Relaxed structures: amorphous SiO2/HfO2 with an oxide layer of 50% Ba and 50% Cs

Each slab has the added oxide between SiO2 below and HfO2 above. Learned potentials melted, quenched and relaxed it. DFT then relaxed only its middle, for up to 12 steps.

A slab (Ba4Cs4Hf24O102Si24), relaxed in r2SCAN:
158
Lattice="10.5 0 0 0 10.5 0 0 0 30" pbc="T T F"
O 0.666 5.363 5.102
O 9.705 2.914 5.184
O 4.953 0.424 5.543
O 2.442 7.147 5.472
O 10.183 0.298 5.611
O 7.594 1.298 5.622
O 0.193 8.203 5.708
O 2.316 9.972 5.709
Si 10.303 4.247 5.918
Si 0.956 6.766 5.925
Si 9.18 1.547 5.961
O 4.221 5.457 5.95
O 5.508 2.968 6.078
Si 6.073 1.426 6.225
O 6.653 5.391 6.215
O 4.506 8.368 6.17
Si 0.749 9.684 6.174
Si 3.874 9.891 6.245
O 9.153 5.271 6.376
Si 3.725 6.947 6.408
Si 5.353 4.503 6.595
O 0.578 3.699 7.239
Si 7.882 5.614 7.221
O 0.909 6.389 7.524
O 9.308 1.839 7.559
O 6.154 0.969 7.79
O 0.769 9.697 7.807
O 3.804 10.355 7.809
O 7.91 7.113 7.871
O 3.369 6.848 8.004
O 5.13 4.514 8.216
Si 10.492 2.656 8.334
O 7.689 4.542 8.442
O 1.204 1.643 8.712
Si 2.011 6.292 8.71
Si 4.909 0.551 8.759
Si 1.204 0.031 9.153
O 2.121 4.859 9.431
Si 7.56 6.973 9.519
O 9.7 3.394 9.642
O 4.249 1.672 9.719
Si 5.659 4.716 9.749
O 6.131 6.258 9.704
O 2.536 9.75 9.666
O 5.624 10.027 9.748
Si 8.4 4.362 9.856
O 1.794 7.307 9.936
O 8.7 5.949 10.229
O 7.262 8.283 10.387
O 0.343 0.001 10.558
O 6.962 3.901 10.556
Si 2.699 8.452 10.641
O 4.417 4.667 10.755
O 4.289 8.114 10.84
Si 5.753 8.886 10.846
Si 2.79 4.517 10.898
O 2.513 2.97 11.152
Si 3.688 1.825 11.285
O 2.694 0.628 11.817
O 1.843 8.788 11.981
Si 1.258 10.345 11.988
O 2.229 5.413 12.097
O 6.061 9.457 12.296
Cs 8.118 1.313 12.356
O 4.761 2.058 12.407
Cs 9.616 7.548 12.932
O 0.479 0.24 13.288
Cs 5.691 4.594 13.818
Si 2.152 5.427 13.776
Si 6.039 8.982 13.887
O 6.762 7.602 14.112
O 3.302 6.594 14.161
O 4.429 9.008 14.272
Ba 2.868 1.542 14.399
O 2.716 4.069 14.421
O 0.764 5.874 14.382
O 6.761 10.261 14.613
Si 3.572 7.87 15.102
O 7.897 2.554 15.493
O 2.311 8.581 15.844
Hf 6.542 1.192 15.997
O 4.928 2.328 16.051
O 4.421 7.519 16.468
Cs 7.33 6.954 16.823
O 2.834 0.459 16.926
Ba 1.854 5.235 16.933
Ba 0.3 9.913 17.055
Hf 8.901 2.894 17.236
O 5.387 10.385 17.2
O 9.844 4.71 17.4
Hf 3.676 9.188 17.527
O 10.326 1.728 17.616
O 7.529 1.138 17.767
Hf 3.994 1.87 17.84
O 2.52 2.97 18.329
O 2.063 8.998 18.77
O 5.361 3.101 19.001
O 8.218 3.63 18.998
O 5.1 8.64 18.993
O 8.217 9.135 18.967
Hf 6.504 10.172 18.984
O 10.093 7.056 19.312
O 1.336 4.915 19.408
Hf 9.859 5.069 19.429
O 4.26 0.743 19.507
Hf 6.565 4.592 19.765
O 5.131 5.962 19.939
O 1.345 1.049 20.235
Hf 1.773 3.125 20.247
O 8.005 5.988 20.234
Hf 8.763 7.902 20.493
O 6.666 0.77 20.596
Ba 9.141 1.357 20.57
Hf 1.702 9.676 20.585
Hf 5.141 2.059 20.805
Hf 5.042 7.696 20.772
O 10.376 3.614 21.007
O 3.467 3.283 21.209
O 6.806 8.547 21.153
O 10.346 9.132 21.161
O 6.629 3.484 21.3
O 3.411 8.847 21.252
O 5.12 2.25 22.889
O 1.617 2.252 22.894
O 8.618 2.254 22.888
O 1.625 7.503 22.875
O 5.12 7.501 22.886
O 8.619 7.503 22.879
O 1.625 4.777 23.078
O 5.122 4.777 23.079
O 8.622 4.781 23.077
O 1.623 10.032 23.072
O 5.124 10.028 23.085
O 8.621 10.031 23.079
Hf 3.373 3.662 23.372
Hf 6.872 3.663 23.368
Hf 10.371 3.665 23.373
Hf 3.372 8.914 23.364
Hf 6.873 8.915 23.37
Hf 10.372 8.918 23.358
Hf 1.621 0.997 24.474
Hf 5.123 1 24.474
Hf 8.622 1.002 24.472
Hf 5.123 6.248 24.469
Hf 1.625 6.254 24.462
Hf 8.623 6.253 24.464
O 3.372 2.294 24.848
O 6.87 2.295 24.843
O 3.367 7.546 24.839
O 6.875 7.543 24.842
O 10.373 7.549 24.829
O 10.365 2.298 24.85
O 3.374 5.104 24.894
O 6.873 5.102 24.892
O 10.374 5.109 24.892
O 3.368 10.352 24.893
O 6.875 10.352 24.9
O 10.374 10.354 24.89

A slab (Ba4Cs4Hf24O102Si24), relaxed in r2SCAN:
158
Lattice="10.5 0 0 0 10.5 0 0 0 31" pbc="T T F"
O 9.567 7.525 5.513
O 6.724 8.22 5.492
O 1.742 6.793 5.969
O 4.538 7.1 6.013
Si 8.147 7.855 6.281
Si 5.357 8.448 6.43
Si 0.199 6.823 6.492
O 7.968 3.675 6.662
O 10.166 5.298 6.741
Si 3.17 6.574 6.741
O 4.016 9.436 6.772
O 5.403 3.307 6.942
O 6.979 1.038 6.954
O 3.407 5.007 6.993
O 7.877 6.436 7.126
O 8.493 9.266 7.063
Si 6.842 2.643 7.29
Si 8.683 5.002 7.347
O 6.141 8.973 7.787
Si 7.304 10.127 7.775
Si 4.506 4.257 7.909
O 0.11 7.643 7.894
O 3.148 7.397 8.146
Si 3.329 9.028 8.221
O 1.824 9.548 8.47
O 5.345 5.358 8.822
O 6.963 2.756 8.9
O 3.683 3.305 8.92
O 8.854 4.557 8.921
Si 0.592 8.653 9.057
O 7.638 0.006 9.302
O 9.391 1.949 9.547
O 4.172 9.455 9.537
O 10.077 9.801 9.541
Si 8.357 3.2 9.644
Si 9.029 0.419 10.021
Si 5.065 5.807 10.365
O 1.125 7.974 10.395
Si 4.04 3.138 10.593
O 4.322 7.18 10.649
O 4.022 4.726 11.03
O 6.54 5.97 11.013
Si 4.264 8.744 10.998
O 8.064 3.453 11.195
O 3.086 1.999 11.27
O 5.518 2.784 11.272
O 1.198 0.088 11.453
O 8.789 0.423 11.609
O 0.808 2.954 11.746
Si 1.362 8.959 11.675
O 5.528 9.225 11.859
Si 1.654 1.585 11.992
O 2.961 8.87 11.993
Si 6.82 3.176 12.184
O 0.576 5.51 12.479
Si 7.187 6.082 12.504
O 8.731 6.516 12.45
O 0.401 8.222 12.758
Si 0.903 4.015 13.048
Si 8.2 0.615 13.104
O 7.165 1.902 13.142
O 6.772 4.568 13.093
Si 10.212 6.72 13.165
O 6.446 7.248 13.371
Si 6.067 8.884 13.385
O 7.444 9.756 13.537
O 1.464 1.343 13.613
O 2.248 3.979 13.876
Cs 3.621 6.282 13.872
O 9.404 0.857 14.15
O 10.23 3.366 14.053
Si 0.165 1.848 14.572
O 5.045 9.117 14.554
O 10.215 6.646 14.738
Cs 1.888 9.387 15.02
O 0.521 1.775 16.11
Cs 4.249 1.733 16.169
Ba 1.51 4.426 16.636
Cs 7.923 3.4 16.746
O 2.92 7.165 16.769
Ba 8.984 7.318 16.885
Ba 5.379 8.21 17.015
O 0.491 8.74 17.547
O 6.818 6.088 17.693
O 6.791 10.297 17.711
O 9.938 5.174 17.85
O 3.293 9.896 17.937
O 3.663 4.392 17.975
Hf 2.187 8.177 18.183
Ba 10.187 0.372 18.672
O 4.937 1.693 19.436
O 8.231 1.859 19.361
Hf 6.719 0.479 19.48
O 1.427 4.188 19.525
O 1.581 6.685 19.521
O 4.762 6.919 19.454
O 1.781 1.429 19.557
Hf 3.364 5.161 19.65
Hf 6.8 5.848 19.595
O 8.677 6.981 19.571
Hf 3.427 0.316 19.746
Hf 10.166 5.321 19.79
O 8.191 4.462 20.103
O 5.421 4.462 20.25
O 2.826 8.961 20.37
O 7.943 9.733 20.383
O 5.224 9.78 20.396
O 0.013 9.071 20.756
Hf 8.63 2.7 21.147
Hf 1.458 2.764 21.064
Hf 4.822 7.991 21.125
Hf 8.736 8.182 21.144
Hf 4.916 2.774 21.189
O 3.194 3.869 21.268
O 10.273 3.92 21.303
Hf 1.426 7.805 21.252
O 6.69 7.087 21.436
O 3.341 1.349 21.643
O 10.219 1.475 21.597
O 6.735 1.797 21.609
O 10.273 6.618 21.649
O 3.259 6.746 21.696
O 1.494 2.679 23.297
O 5.006 2.68 23.295
O 8.499 2.686 23.295
O 1.503 7.929 23.29
O 4.998 7.931 23.292
O 8.498 7.934 23.289
O 1.498 0.152 23.487
O 4.999 0.153 23.491
O 8.498 0.156 23.486
O 1.5 5.399 23.486
O 4.999 5.402 23.482
O 8.499 5.406 23.49
Hf 3.248 1.266 23.778
Hf 6.749 1.272 23.779
Hf 10.248 1.271 23.779
Hf 3.249 6.517 23.773
Hf 6.748 6.52 23.772
Hf 10.251 6.518 23.773
Hf 1.498 3.932 24.88
Hf 5 3.934 24.877
Hf 8.499 3.933 24.881
Hf 1.498 9.179 24.876
Hf 4.998 9.181 24.878
Hf 8.498 9.184 24.874
O 3.251 2.637 25.247
O 3.249 7.885 25.248
O 6.748 7.888 25.247
O 10.251 7.887 25.244
O 6.753 2.639 25.255
O 10.246 2.638 25.256
O 3.25 5.079 25.303
O 6.746 5.082 25.301
O 10.25 5.081 25.304
O 3.245 10.327 25.306
O 6.749 10.33 25.304
O 10.247 10.329 25.303

A slab (Ba4Cs4Hf24O102Si24), relaxed in r2SCAN:
158
Lattice="10.5 0 0 0 10.5 0 0 0 30" pbc="T T F"
O 8.241 4.316 5.122
O 0.232 5.026 5.241
O 5.349 4.508 5.255
O 10.277 2.437 5.644
O 2.716 5.594 5.655
O 0.695 7.567 5.712
Si 9.689 3.949 5.827
Si 6.854 4.629 5.937
O 0.072 10.287 5.89
O 8.18 1.117 6.084
Si 1.188 6.043 6.059
O 2.595 9.152 6.071
Si 3.985 4.705 6.18
O 5.634 1.477 6.303
Si 9.772 1.103 6.442
O 3.477 3.138 6.419
O 6.851 6.189 6.447
Si 0.996 9.025 6.378
O 5.046 8.304 6.883
Si 7.044 1.832 6.999
Si 4.295 1.884 7.116
O 6.988 3.467 7.088
Si 3.743 9.258 7.22
O 3.729 0.395 7.433
O 4.532 5.652 7.431
Si 5.669 6.847 7.386
O 9.613 4.097 7.455
O 0.929 5.877 7.67
O 0.747 9.041 7.989
O 9.845 1.242 8.093
O 7.288 1.22 8.495
O 4.702 2.615 8.5
Si 10.188 5.199 8.493
O 3.22 8.6 8.613
O 8.946 6.193 8.778
O 6.398 7.083 8.811
Si 8.718 1.352 9.216
Si 1.672 8.81 9.309
Si 7.67 6.511 9.733
O 8.56 2.86 9.766
O 0.467 4.62 9.785
Si 4.37 2.802 10.103
O 8.937 0.113 10.201
O 1.66 7.455 10.163
Cs 5.693 9.585 10.183
O 3.026 3.755 10.324
O 1.079 9.973 10.324
O 7.376 5.144 10.567
O 5.895 3.213 10.735
Si 7.541 3.542 10.828
O 7.962 7.617 10.839
O 4.002 1.428 10.859
Si 1.557 4.289 10.967
O 4.221 6.743 11.115
Si 10.205 10.264 11.206
Si 2.687 7.025 11.382
O 1.979 5.599 11.851
O 0.681 3.382 11.966
O 10.23 1.073 12.13
O 9.796 8.961 12.064
O 8.354 3.193 12.188
Si 8.396 8.12 12.377
Si 4.139 1.422 12.541
O 2.511 8.165 12.538
O 7.234 9.243 12.632
Si 9.913 2.6 12.702
O 5.612 0.739 12.76
Ba 5.211 5.183 12.761
O 3.057 0.286 13.02
O 4.056 2.915 13.069
O 8.526 7.062 13.525
O 4.803 8.902 13.617
Si 3.193 9.247 13.581
Si 6.107 9.921 13.597
O 9.882 2.64 14.255
Cs 0.94 6.29 14.75
O 2.414 9.042 14.948
O 6.716 10.309 14.986
Cs 9.776 10.118 15.242
Cs 2.923 2.933 16.195
O 4.154 0.259 16.459
Ba 8.526 2.799 16.55
Ba 8.34 6.678 16.746
O 0.109 4.624 16.901
O 6.18 8.227 16.885
Hf 2.477 9.659 16.924
Hf 6.028 10.25 16.961
O 1.33 0.743 17.285
O 1.01 8.233 17.259
O 7.741 0.518 17.397
O 6.899 4.683 17.392
O 3.441 8.758 18.447
O 4.463 2.915 18.7
Hf 5.53 7.828 18.717
O 9.762 2.81 18.779
Hf 0.457 4.59 18.789
O 9.799 6.393 18.823
O 4.707 6.02 18.892
O 5.565 9.85 19.02
Hf 5.964 4.179 19.055
Hf 0.617 1.179 19.181
O 10.443 9.818 19.156
O 1.845 5.984 19.327
Hf 0.728 7.973 19.28
O 1.752 3.108 19.426
O 7.365 7.488 19.378
O 7.063 2.465 19.488
O 2.367 0.712 20.034
Ba 7.953 10.105 20.083
Hf 3.481 2.583 20.353
Hf 3.736 9.762 20.352
Hf 8.624 3.01 20.488
O 7.343 4.783 20.471
Hf 3.41 6.369 20.463
Hf 8.628 6.366 20.484
O 2.25 8.196 20.618
O 9.933 4.639 20.81
O 4.797 7.956 20.83
O 9.846 1.341 20.889
O 4.359 4.477 20.899
O 9.878 7.901 20.938
O 4.683 1.019 20.979
O 3.447 2.811 22.572
O 8.696 2.804 22.573
O 3.446 6.306 22.572
O 8.695 6.308 22.572
O 3.445 9.804 22.571
O 8.695 9.807 22.573
O 0.726 2.805 22.768
O 5.975 2.806 22.77
O 0.724 6.301 22.769
O 5.974 6.307 22.767
O 0.722 9.804 22.769
O 5.976 9.807 22.769
Hf 4.863 1.055 23.053
Hf 10.111 1.056 23.055
Hf 4.861 4.556 23.055
Hf 10.111 4.553 23.055
Hf 4.861 8.057 23.054
Hf 10.11 8.053 23.054
Hf 2.199 2.805 24.159
Hf 7.448 2.805 24.159
Hf 2.198 6.303 24.159
Hf 7.447 6.306 24.157
Hf 2.197 9.803 24.156
Hf 7.449 9.806 24.16
O 3.495 1.057 24.524
O 8.745 1.059 24.53
O 3.495 4.559 24.531
O 8.742 4.556 24.527
O 3.496 8.055 24.529
O 8.746 8.056 24.531
O 1.054 1.055 24.581
O 6.303 1.055 24.584
O 1.052 4.553 24.585
O 6.301 4.557 24.582
O 1.054 8.053 24.579
O 6.304 8.058 24.581

A slab (Ba4Cs4Hf24O102Si24), relaxed in r2SCAN:
158
Lattice="10.5 0 0 0 10.5 0 0 0 30" pbc="T T F"
O 6.974 1.133 5.133
O 4.211 0.313 5.313
O 9.504 0.503 5.323
O 8.792 3.213 5.322
O 1.548 0.157 5.357
Si 8.408 1.641 5.721
O 10.424 8.464 5.85
Si 5.689 0.572 5.983
Si 2.854 0.858 6.029
O 9.564 5.928 5.971
Si 0.152 10.073 6.016
O 3.076 2.492 6.104
O 7.142 5.053 6.249
Si 8.686 4.574 6.268
O 6.045 9.573 6.477
Si 9.586 7.378 6.748
O 8.088 7.968 6.847
O 4.683 4.481 6.866
O 5.433 1.809 7.02
Si 4.251 2.934 7.165
Si 5.97 5.375 7.313
O 8.391 1.663 7.356
O 5.741 6.997 7.392
Si 6.633 8.383 7.39
O 2.651 0.529 7.639
O 0.504 2.255 7.694
O 0.215 10.229 7.652
O 9.149 4.119 7.761
Si 9.465 2.589 8.158
Si 1.196 0.878 8.273
O 10.138 7.206 8.281
O 3.826 2.789 8.705
O 6.43 4.784 8.749
O 6.766 9.087 8.832
O 1.907 7.466 9.236
O 3.257 5.228 9.261
Si 0.414 6.832 9.624
O 9.265 2.232 9.714
O 1.507 0.634 9.848
Si 3.118 6.687 9.919
Si 3.546 3.796 9.95
O 4.564 7.443 9.953
O 0.401 5.363 10.174
Si 7.243 9.82 10.17
O 6.957 0.94 10.309
Si 6.317 4.7 10.362
O 8.832 9.701 10.374
Si 8.03 2.129 10.744
O 4.915 4.019 10.816
O 7.408 3.628 10.869
O 10.358 7.689 10.949
O 2.432 3.32 11.004
O 6.486 6.157 11.129
Si 5.585 7.549 11.222
O 6.451 8.916 11.271
Si 1.897 10.457 11.279
O 2.861 9.155 11.413
O 2.727 6.527 11.508
Si 9.774 9.072 11.53
O 0.472 10.068 11.909
O 2.673 1.042 12.218
O 8.482 1.775 12.236
Si 2.116 2.567 12.449
Si 3.051 7.865 12.438
O 0.487 2.418 12.483
Ba 0.637 5.38 12.635
O 4.708 7.659 12.602
O 8.939 8.844 12.883
Cs 5.48 1.564 13.289
Si 9.634 2.085 13.37
O 2.657 3.376 13.69
O 2.218 7.804 13.753
O 9.668 0.655 14.179
O 9.393 3.406 14.239
Si 8.68 9.773 14.25
O 7.147 10.193 14.422
Cs 7.665 6.285 14.767
O 9.096 8.845 15.488
Cs 4.264 8.223 15.71
Cs 1.032 9.784 16.351
Ba 0.044 3.461 16.641
Ba 3.92 3.829 16.585
O 5.685 6.053 16.928
O 2.047 5.727 16.981
Ba 7.351 10.123 17.01
O 2.065 2.024 17.235
O 5.467 1.398 17.332
O 9.242 1.226 17.476
Hf 2.072 6.405 18.747
Hf 5.71 6.36 18.802
O 3.852 7.893 18.817
O 7.579 5.188 18.88
O 0.145 5.332 18.873
O 3.893 5.379 18.907
O 7.409 7.786 18.949
O 0.314 7.851 18.98
Hf 2.13 1.716 19.147
O 0.329 2.811 19.144
O 3.875 2.884 19.088
Hf 5.406 1.505 19.227
O 7.372 2.295 19.313
Hf 9.312 1.445 19.375
Hf 9.09 6.465 19.425
O 0.737 0.268 19.591
O 3.556 0.341 19.688
O 5.959 10.131 19.799
O 8.86 10.189 20.24
Hf 3.965 9.037 20.429
Hf 0.276 9.095 20.523
Hf 7.362 3.919 20.579
Hf 3.88 4.2 20.619
O 5.712 5.166 20.596
O 2.066 5.319 20.597
Hf 7.309 8.954 20.611
Hf 0.38 4.141 20.652
O 9.088 5.203 20.95
O 2.128 8.305 20.997
O 5.555 2.695 21.092
O 9.169 2.693 21.114
O 2.105 2.768 21.053
O 9.119 7.822 21.057
O 5.573 7.903 21.084
O 0.359 3.889 22.73
O 3.851 3.889 22.727
O 7.363 3.887 22.73
O 0.358 9.137 22.723
O 3.855 9.136 22.722
O 7.363 9.136 22.724
O 0.356 1.36 22.925
O 3.853 1.36 22.922
O 7.359 1.359 22.919
O 0.355 6.608 22.923
O 3.857 6.609 22.923
O 7.355 6.607 22.919
Hf 2.105 2.476 23.214
Hf 5.606 2.473 23.206
Hf 9.108 2.477 23.212
Hf 2.105 7.723 23.204
Hf 5.607 7.723 23.207
Hf 9.106 7.725 23.205
Hf 0.355 5.138 24.316
Hf 3.854 5.137 24.314
Hf 7.356 5.139 24.313
Hf 0.356 10.385 24.31
Hf 3.855 10.384 24.309
Hf 7.358 10.388 24.309
O 2.105 1.031 24.74
O 5.607 1.032 24.732
O 9.105 1.034 24.739
O 2.108 3.841 24.69
O 5.603 3.842 24.678
O 9.111 3.843 24.688
O 2.104 6.285 24.737
O 5.607 6.285 24.74
O 9.102 6.286 24.737
O 2.108 9.088 24.679
O 5.607 9.091 24.678
O 9.109 9.091 24.68

A slab (Ba4Cs4Hf24O102Si24), relaxed in r2SCAN:
158
Lattice="10.5 0 0 0 10.5 0 0 0 30" pbc="T T F"
O 3.003 5.303 5.144
O 2.218 7.992 5.177
O 0.328 6.162 5.377
O 0.389 10.054 5.414
O 3.007 0.001 5.707
O 3.948 2.685 5.698
Si 1.937 6.441 5.682
O 8.006 0.011 5.835
O 5.602 4.932 5.924
O 9.13 8.247 5.903
Si 1.809 9.397 5.939
Si 4.059 4.326 5.99
O 8.254 5.712 6.141
Si 9.46 9.825 6.198
Si 9.542 6.713 6.255
Si 3.913 1.186 6.416
O 5.473 0.71 6.572
Si 6.841 5.403 6.921
Si 6.946 0.243 7.078
O 2.064 6.485 7.307
O 3.537 4.511 7.47
O 1.465 8.93 7.502
O 6.519 6.773 7.745
O 9.767 10.467 7.688
O 10.076 6.903 7.781
O 3.166 1.264 7.862
O 6.835 9.361 7.948
O 7.665 1.368 8.029
O 7.048 4.171 7.977
Si 1.074 7.456 8.142
Si 9.141 1.09 8.704
Si 6.793 7.977 8.803
O 10.055 2.446 8.94
Si 3.159 4.068 9.028
O 1.614 3.686 9.444
O 5.377 8.291 9.446
Si 3.389 1.21 9.453
O 3.975 2.745 9.676
Si 6.999 4.422 9.675
O 1.12 7.695 9.747
O 8.025 7.892 9.783
O 1.864 1.123 9.937
Si 0.815 2.366 9.94
O 3.293 5.389 9.939
O 5.81 5.58 9.97
O 8.922 0.49 10.195
O 8.285 5.32 10.274
O 4.125 10.448 10.255
O 6.871 3.101 10.513
Si 4.748 8.962 10.721
Si 4.49 6.012 10.81
Si 8.303 6.793 10.941
O 4.019 7.566 11.194
Si 0.6 8.083 11.283
O 0.187 2.029 11.419
O 9.739 7.163 11.536
O 0.251 9.704 11.467
Si 9.825 0.562 11.571
O 5.746 9.341 11.975
O 7.181 7.06 12.103
O 4.624 5.242 12.231
Ba 6.642 1.66 12.474
O 1.545 7.654 12.453
Cs 0.993 4.827 12.754
O 8.938 0.732 12.861
Si 6.439 8.194 13.042
Cs 2.869 9.658 13.57
Si 4.767 5.826 13.737
O 5.129 7.427 13.704
O 7.248 8.843 14.202
O 3.308 5.622 14.376
O 5.865 5.115 14.647
Cs 9.953 7.944 15.001
O 5.665 2.212 15.394
Cs 8.649 1.276 15.924
O 1.286 5.053 15.86
Si 2.756 5.619 15.929
O 1.81 9.698 16.218
Hf 5.768 3.902 16.313
O 2.896 7.205 16.331
Ba 6.148 7.631 16.583
O 3.885 4.721 16.766
Ba 3.588 1.283 16.892
O 7.44 4.685 16.929
Si 2.495 8.579 17.136
O 7.528 9.523 17.189
O 3.993 9.15 17.569
Ba 0.432 4.3 18.147
O 5.609 3.278 18.401
O 1.607 8.235 18.469
O 2.641 2.865 18.651
O 8.803 3.019 18.712
O 9.431 0.523 18.94
O 2.454 5.707 18.905
O 5.641 5.804 18.92
O 9.019 5.843 18.91
O 5.689 0.617 18.973
Hf 7.497 4.523 18.98
Hf 7.591 9.944 19.04
O 2.328 0.208 19.198
Hf 3.955 4.408 19.151
Hf 0.416 9.68 19.525
Hf 4.254 9.74 19.537
O 6.112 8.598 19.6
O 9.012 8.602 19.577
Hf 9.213 1.996 20.426
O 0.514 2.883 20.425
Hf 2.24 1.877 20.467
Hf 2.15 6.889 20.472
Hf 5.78 1.964 20.557
Hf 5.592 6.924 20.57
Hf 9.379 6.889 20.553
O 3.803 8.13 20.571
O 4.051 3.051 20.708
O 7.339 3.225 20.683
O 0.613 8.204 20.823
O 7.505 0.599 20.927
O 0.494 0.463 21.045
O 0.497 5.704 20.977
O 3.974 5.655 20.982
O 7.452 6.033 20.955
O 4.08 0.528 21.066
O 2.236 1.679 22.671
O 5.733 1.68 22.668
O 9.234 1.681 22.669
O 2.236 6.927 22.655
O 5.74 6.93 22.654
O 9.243 6.927 22.652
O 5.738 4.4 22.847
O 2.24 4.397 22.854
O 9.238 4.399 22.852
O 2.238 9.652 22.859
O 5.737 9.653 22.863
O 9.239 9.653 22.856
Hf 0.489 5.514 23.135
Hf 3.988 5.516 23.134
Hf 7.488 5.518 23.133
Hf 0.488 0.268 23.151
Hf 3.987 0.269 23.155
Hf 7.488 0.269 23.152
Hf 5.737 2.935 24.248
Hf 2.237 8.175 24.243
Hf 5.739 8.178 24.244
Hf 9.24 8.176 24.24
Hf 2.238 2.932 24.253
Hf 9.236 2.933 24.25
O 0.483 1.634 24.625
O 3.989 1.637 24.628
O 7.486 1.639 24.624
O 0.488 6.878 24.611
O 3.991 6.884 24.606
O 7.491 6.885 24.606
O 0.488 4.077 24.668
O 3.989 4.081 24.669
O 7.485 4.083 24.667
O 0.488 9.321 24.672
O 3.984 9.324 24.678
O 7.491 9.325 24.673

A slab (Ba4Cs4Hf24O102Si24), relaxed in r2SCAN:
158
Lattice="10.5 0 0 0 10.5 0 0 0 30" pbc="T T F"
O 2.867 2.865 5.343
O 5.545 3.432 5.31
O 0.218 3.483 5.305
O 0.972 0.906 5.442
O 7.656 1.917 5.379
O 0.403 8.743 5.499
O 8.999 10.304 5.498
O 10.279 6.094 5.616
O 8.203 4.44 5.715
Si 1.363 2.436 5.832
Si 7.058 3.302 5.927
O 2.228 7.192 6.028
Si 0.024 10.211 6.02
Si 9.795 4.607 6.066
Si 7.805 0.562 6.244
Si 4.264 2.882 6.19
Si 0.621 7.326 6.239
O 6.435 10.212 6.239
O 4.045 9.175 6.489
O 4.459 1.349 6.718
Si 3.308 7.849 7.037
Si 5.028 10.358 7.022
O 4.31 6.599 7.327
O 4.238 3.925 7.447
O 1.403 2.57 7.454
O 6.815 3.069 7.498
O 10.083 4.404 7.677
O 0.079 10.281 7.657
O 8.265 0.832 7.789
O 0.199 7.421 7.823
O 2.075 5.135 7.859
Si 3.682 5.298 8.081
Si 1.043 3.939 8.254
O 2.537 8.238 8.426
O 5.268 10.115 8.601
Si 9.358 0.05 8.71
Si 6.349 3.449 9.025
O 6.112 5.07 9.204
Si 1.217 7.676 9.174
O 8.661 9.146 9.205
O 5.108 2.449 9.472
O 3.811 5.563 9.649
O 1.04 3.597 9.798
O 9.833 1.046 9.885
O 4.957 7.875 9.854
Si 5.311 9.445 10.049
O 7.493 3.103 10.137
Si 5.62 6.352 10.209
O 1.579 6.455 10.199
O 0.675 8.816 10.23
O 7.236 6.948 10.359
Si 7.924 8.432 10.477
Si 4.602 1.682 10.827
O 6.74 9.472 10.846
O 4.464 0.044 10.897
O 3.032 2.057 11.043
Si 1.82 3.11 11.148
Si 3.053 5.898 11.184
Ba 9.391 5.275 11.3
Si 9.893 1.322 11.49
O 4.828 6.005 11.593
O 9.072 8.202 11.605
O 2.503 4.431 11.728
Si 7.253 2.787 11.762
Si 0.06 8.92 11.755
O 5.729 2.133 11.933
O 0.504 2.474 11.89
O 8.421 1.661 12.046
O 10.382 10.464 12.164
O 2.711 6.819 12.477
O 7.544 4.073 12.616
O 0.819 8.343 13.014
O 0.244 5.807 13.242
Si 1.416 6.87 13.525
Cs 4.762 8.572 13.822
Cs 4.895 4.713 14.333
O 1.981 6.934 14.997
O 6.592 6.854 15.035
Ba 8.774 5.769 15.339
Cs 6.696 1.76 16.417
Cs 1.458 9.684 16.494
Ba 1.699 5.126 16.878
O 9.714 3.997 17.031
O 4.043 4.139 17.032
O 9.128 7.569 17.068
O 4.205 0.331 17.209
Ba 6.516 7.948 17.178
O 8.153 5.583 18.817
O 2.416 8.233 18.792
O 7.716 9.791 18.75
O 8.196 2.172 18.905
O 5.59 2.285 18.909
Hf 9.42 3.888 18.942
Hf 4.422 4.026 18.9
O 0.237 5.734 18.942
O 0.197 2.021 18.997
O 5.464 5.936 18.951
Hf 9.416 7.331 18.967
Hf 4.256 0.66 19.07
O 10.389 9.24 19.06
O 5.054 9.114 19.235
O 2.961 5.434 19.417
Hf 9.251 0.463 19.461
O 3.07 2.595 19.465
Hf 4.006 7.34 19.668
O 2.566 0.22 20.146
O 7.874 7.598 20.305
Hf 1.44 9.058 20.434
Hf 1.47 2.013 20.499
Hf 6.862 2.305 20.549
Hf 6.886 5.712 20.475
Hf 6.689 9.324 20.506
Hf 1.4 5.809 20.611
O 8.052 3.976 20.719
O 5.444 0.555 20.936
O 0.528 3.926 20.884
O 5.482 4.025 20.916
O 0.119 7.4 20.944
O 0.197 0.394 21.035
O 7.986 0.512 20.974
O 2.696 7.448 21.149
O 5.499 7.425 21.091
O 1.381 2.206 22.661
O 6.63 2.205 22.659
O 1.383 5.706 22.662
O 6.633 5.707 22.661
O 1.382 9.205 22.66
O 6.633 9.205 22.661
O 4.104 2.204 22.855
O 9.354 2.203 22.854
O 4.103 5.702 22.856
O 9.355 5.702 22.856
O 4.104 9.201 22.856
O 9.354 9.203 22.856
Hf 5.217 0.453 23.143
Hf 10.468 0.453 23.143
Hf 5.218 3.952 23.144
Hf 10.469 3.952 23.144
Hf 5.219 7.452 23.145
Hf 10.468 7.454 23.145
Hf 2.632 2.201 24.244
Hf 7.881 2.201 24.244
Hf 2.632 5.701 24.247
Hf 7.882 5.701 24.246
Hf 2.632 9.2 24.246
Hf 7.882 9.2 24.244
O 1.336 0.455 24.618
O 6.585 0.456 24.617
O 1.336 3.955 24.618
O 6.586 3.955 24.616
O 1.335 7.456 24.62
O 6.585 7.455 24.62
O 3.777 0.451 24.667
O 9.027 0.451 24.667
O 3.778 3.951 24.67
O 9.028 3.951 24.669
O 3.777 7.449 24.669
O 9.027 7.45 24.668
